Relaxed surfaces of LaPdAl2 (Cmcm)

Miller indices refer to the conventional cell with roughly a = 4.3 Å, b = 11.1 Å, c = 7.1 Å. A slab's termination, or an adsorbate's site, needn't be the most stable one. Unless it was free, the lattice is the bulk crystal's, which may come from another functional.

A (010) slab (8 Al, 4 La and 4 Pd atoms), relaxed in RPBE:
16
Lattice="4.3025 0 0 0 7.1888 0 0 0 25.7843" pbc="T T F"
La 0 5.392 8.049
Al 2.151 0.414 9.142
Al 2.151 3.18 9.142
Pd 0 1.797 9.641
Pd 2.151 5.392 10.497
Al 0 3.996 11.049
Al 0 6.787 11.049
La 2.151 1.797 12.263
La 2.151 5.392 13.521
Al 0 0.402 14.735
Al 0 3.193 14.735
Pd 2.151 1.797 15.287
Pd 0 5.392 16.143
Al 2.151 4.008 16.642
Al 2.151 6.775 16.642
La 0 1.797 17.735

A (010) slab with N added as an adsorbate (16 Al, 8 La, 1 N and 8 Pd atoms), relaxed in RPBE with the first 18 atoms held:
33
Lattice="4.3025 7.1888 0 -4.3025 7.1888 0 0 0 25.7843" pbc="T T F"
La 0 5.392 6.799
La 0 12.58 6.799
Al -2.151 7.603 7.892
Al 2.151 7.603 7.892
Al -2.151 10.369 7.892
Al 2.151 10.369 7.892
Pd 0 1.797 8.391
Pd 0 8.986 8.391
Pd -2.151 5.392 9.247
Pd 2.151 5.392 9.247
Al 0 3.996 9.799
Al 0 6.787 9.799
Al 0 11.185 9.799
Al 0 13.976 9.799
La -2.151 8.986 11.013
La 2.151 8.986 11.013
La -2.151 5.392 12.271
La 2.151 5.392 12.271
Al 0.012 0.437 13.567
Al 0.012 3.208 13.561
Al -0.012 7.625 13.567
Al -0.012 10.397 13.561
Pd 2.151 9.014 13.957
Pd -2.151 9.018 14.077
Pd -0.005 5.411 14.903
Pd 0.005 12.6 14.904
Al 2.151 6.795 15.328
Al 2.151 4.027 15.401
Al -2.151 4.084 15.436
Al -2.151 6.835 15.368
La -0.188 1.954 16.705
La 0.188 9.143 16.705
N 2.151 10.126 16.953
